Relaxed surfaces of RbK5Si6B18 (P3m1)

Miller indices refer to the conventional cell with roughly a = 5.2 Å, c = 16.9 Å. A slab's termination, or an adsorbate's site, needn't be the most stable one. Unless it was free, the lattice is the bulk crystal's, which may come from another functional.

A (11-20) slab (72 B, 20 K, 4 Rb and 24 Si atoms), relaxed in r2SCAN:
120
Lattice="8.9524 0 0 0 16.9207 0 0 0 25.4332" pbc="T T F"
Rb 4.354 3.929 7.442
B 3.959 0.835 8.035
B 1.052 6.425 8.007
B 6.987 12.192 8.045
K 4.302 13.119 7.974
K 1.315 1.833 8.087
K 1.565 9.504 8.132
K 7.548 15.147 8.114
K 7.323 7.645 8.246
B 7.837 10.823 8.243
B 4.853 16.427 8.239
B 0.061 5.194 8.356
B 1.667 4.96 8.645
Si 7.366 4.119 8.779
B 2.507 6.531 8.782
B 5.518 0.857 8.94
Si 4.542 9.726 8.86
B 6.357 10.622 8.874
B 3.397 16.224 8.939
Si 7.316 1.754 9.035
B 8.521 12.154 8.954
Si 1.615 15.296 9.001
Si 4.283 7.375 9.09
Si 1.391 12.998 9.1
B 4.004 0.688 9.797
B 1.084 6.213 9.824
B 7.003 11.949 9.802
B 8.085 10.611 9.875
B 5.062 16.236 9.879
B 2.346 5.059 10.047
B 6.41 4.975 10.4
B 8.463 0.737 10.485
B 5.455 6.39 10.493
B 3.491 10.543 10.474
B 2.532 11.983 10.497
B 0.477 16.224 10.453
Rb 0.174 3.629 11.241
B 7.033 6.372 11.309
B 1.05 0.708 11.353
Si 2.994 1.507 11.426
B 5.027 4.923 11.418
Si 0.036 7.099 11.372
K 6.048 9.239 11.442
Si 0.093 9.719 11.427
B 2.001 10.539 11.369
B 4.054 11.957 11.362
Si 5.978 12.762 11.415
Si 6.039 15.382 11.446
B 7.949 16.203 11.366
K 3.089 14.823 11.498
K 5.912 2.134 11.552
Si 3.171 4.132 11.579
K 2.946 7.731 11.604
K 8.902 13.371 11.566
B 6.597 4.969 12.2
B 8.445 0.693 12.273
B 5.493 6.349 12.271
B 3.553 10.559 12.274
B 2.493 11.947 12.284
B 0.554 16.222 12.254
B 6.97 11.947 13.149
B 3.969 0.693 13.16
B 2.12 4.969 13.233
B 1.017 6.349 13.162
B 8.029 10.559 13.16
B 5.03 16.222 13.18
K 7.422 7.731 13.829
K 1.436 2.134 13.881
Si 7.647 4.132 13.854
K 4.426 13.371 13.867
K 7.565 14.823 13.935
Si 7.47 1.507 14.007
B 0.551 4.923 14.015
K 1.572 9.239 13.991
Si 4.569 9.719 14.007
Si 1.502 12.762 14.018
Si 1.563 15.382 13.987
B 5.526 0.708 14.08
B 2.556 6.372 14.124
Si 4.512 7.099 14.062
B 6.477 10.539 14.064
B 8.53 11.957 14.071
B 3.473 16.203 14.068
Rb 4.65 3.629 14.192
B 3.987 0.737 14.948
B 0.979 6.39 14.941
B 7.008 11.983 14.936
B 1.934 4.975 15.033
B 7.967 10.543 14.96
B 4.953 16.224 14.981
B 6.822 5.059 15.386
B 8.481 0.688 15.636
B 5.56 6.213 15.609
B 3.609 10.611 15.559
B 2.527 11.949 15.631
B 0.586 16.236 15.554
Si 8.759 7.375 16.343
Si 5.868 12.998 16.333
Si 2.84 1.754 16.398
Si 6.091 15.296 16.432
B 1.042 0.857 16.493
B 4.045 12.154 16.48
B 7.873 16.224 16.494
Si 0.065 9.726 16.573
B 1.881 10.622 16.56
Si 2.89 4.119 16.654
B 6.983 6.531 16.652
B 6.143 4.96 16.788
B 4.537 5.194 17.077
K 2.847 7.645 17.187
B 3.361 10.823 17.19
B 0.377 16.427 17.194
K 5.791 1.833 17.346
K 6.041 9.504 17.301
K 3.072 15.147 17.319
B 8.436 0.835 17.398
B 5.528 6.425 17.427
B 2.511 12.192 17.388
K 8.778 13.119 17.459
Rb 8.831 3.929 17.991

A (01-13) slab (54 B, 15 K, 3 Rb and 18 Si atoms), relaxed in r2SCAN with the first 32 atoms held:
90
Lattice="5.1687 0 0 -2.5843 21.6018 0 0 0 27.673" pbc="T T F"
Si 2.584 14.017 11.705
Si 2.584 3.458 12.465
K 0 15.352 12.551
B 2.584 20.844 12.595
B 0.89 4.692 12.735
B 4.279 4.692 12.735
B 0.89 6.435 12.663
B 4.279 6.435 12.663
B 0 12 12.711
K 2.584 17.492 12.757
Si 2.584 7.681 12.924
Si 0 18.823 13.605
K 0 9.059 13.735
B 2.584 14.609 13.733
B 0.889 0.2 13.802
B 4.279 0.2 13.802
B 0 5.65 13.942
B -1.695 20.059 13.874
B 1.695 20.059 13.874
Rb 2.584 11.162 13.97
Si 2.584 1.435 14.071
Si 0 12.59 14.743
K 0 2.764 14.921
B -1.694 15.567 14.941
B 1.694 15.567 14.941
B 2.584 8.26 14.962
B 1.696 13.826 15.011
B 3.473 13.826 15.011
K 2.584 4.907 15.125
B 2.584 21.017 15.08
Si 0 16.8 15.211
Si 0 6.241 15.972
K 0 20.753 7.673
B 2.584 2.75 8.301
K 0 14.478 8.846
Si 0 0.562 8.991
B 1.672 1.756 9.276
B 3.497 1.756 9.276
B 1.608 3.615 9.26
B 3.561 3.615 9.26
Rb 0 8.745 9.334
B 0 18.144 9.418
Si 0 4.768 9.546
K 2.584 6.325 10.12
Si 2.584 15.926 10.088
B 2.584 2.762 10.434
B -0.916 17.155 10.391
B 0.916 17.155 10.391
B -1.008 19.002 10.361
B 1.008 19.002 10.361
B 0 11.893 10.541
Si 2.584 20.262 10.571
Si 2.584 9.656 11.333
K 0 21.529 11.432
B 0 5.511 11.465
B -0.992 12.769 11.509
B 0.992 12.769 11.509
B 0 18.193 11.522
B -0.906 10.933 11.572
B 0.906 10.933 11.572
K 0 2.115 11.658
K 2.584 18.154 16.012
B 1.663 9.282 16.096
B 3.505 9.282 16.096
B 2.584 2.071 16.153
B 1.61 7.459 16.164
B 3.558 7.459 16.164
B 2.584 14.754 16.211
K 0 20.346 16.237
Si 0 10.559 16.322
Si 0 0.004 17.103
B 2.584 8.356 17.138
B 0 17.524 17.233
B 1.575 1.263 17.313
B 3.593 1.263 17.313
B 1.669 3.11 17.284
B 3.5 3.11 17.285
Si 0 4.336 17.584
K 2.584 11.525 17.94
Rb 0 13.778 17.864
Si 2.584 15.534 18.105
B 2.584 2.119 18.257
B -0.978 16.675 18.403
B 0.978 16.675 18.403
B -0.91 18.529 18.393
B 0.91 18.529 18.393
Si 2.584 19.716 18.681
K 2.584 5.775 18.849
B 0 17.53 19.368
K 0 21.122 20.006

A (01-12) slab (54 B, 15 K, 3 Rb and 18 Si atoms), relaxed in r2SCAN with the first 30 atoms held:
90
Lattice="5.1687 0 0 0 19.1431 0 0 0 27.1997" pbc="T T F"
Rb 2.584 5.27 11.94
K 2.584 11.714 11.907
K 2.584 18.052 11.929
B 2.584 8.701 12.338
B 2.584 2.235 12.384
B 2.584 15.039 12.362
Si 0 0.064 13.006
Si 0 6.531 12.961
Si 0 12.867 12.984
B 1.694 1.228 13.497
B 3.474 1.228 13.497
B 1.696 7.697 13.451
B 3.473 7.697 13.451
B 1.695 14.033 13.475
B 3.474 14.033 13.475
B 1.695 2.955 13.746
B 3.474 2.955 13.746
B 1.694 9.422 13.701
B 3.474 9.422 13.701
B 1.695 15.759 13.723
B 3.474 15.759 13.723
Si 0 4.132 14.23
Si 0 10.585 14.192
Si 0 16.924 14.214
B 2.584 8.417 14.812
B 2.584 14.754 14.836
B 2.584 1.949 14.859
K 2.584 5.338 15.28
K 2.584 11.741 15.268
K 2.584 18.075 15.293
Rb 0 3.019 7.291
K 0 9.467 7.505
K 0 15.825 7.529
B 0 6.596 8.725
B 0 0.17 8.78
B 0 12.963 8.759
Si 2.584 4.269 8.96
Si 2.584 10.663 8.976
Si 2.584 17.02 9
B 0.911 5.433 9.493
B 4.258 5.433 9.493
B 0.916 11.808 9.528
B 4.253 11.808 9.528
B 0.918 18.166 9.551
B 4.25 18.166 9.551
B 1.02 7.263 9.802
B 4.149 7.263 9.802
B 1.012 13.634 9.839
B 4.157 13.634 9.839
B 1.006 0.854 9.858
B 4.162 0.854 9.858
Si 2.584 8.493 10.239
Si 2.584 2.074 10.274
Si 2.584 14.854 10.268
B 0 6.268 10.795
B 0 12.623 10.83
B 0 18.98 10.851
K 0 3.213 11.312
K 0 9.594 11.299
K 0 15.956 11.328
K 0 1.039 15.891
Rb 0 7.412 15.894
K 0 13.839 15.869
B 0 4.369 16.389
B 0 10.817 16.357
B 0 17.167 16.369
Si 2.584 8.593 16.926
Si 2.584 14.938 16.931
Si 2.584 2.14 16.954
B 1.008 3.357 17.382
B 4.161 3.357 17.382
B 1.021 9.822 17.356
B 4.148 9.822 17.356
B 1.012 16.156 17.359
B 4.157 16.156 17.359
B 0.921 5.182 17.689
B 4.248 5.182 17.689
B 0.912 11.646 17.659
B 4.257 11.646 17.659
B 0.916 17.98 17.671
B 4.253 17.98 17.671
Si 2.584 6.363 18.217
Si 2.584 12.786 18.202
Si 2.584 19.123 18.22
B 0 10.486 18.431
B 0 16.826 18.439
B 0 4.037 18.464
K 0 1.165 19.703
K 0 7.597 19.675
K 0 13.97 19.687
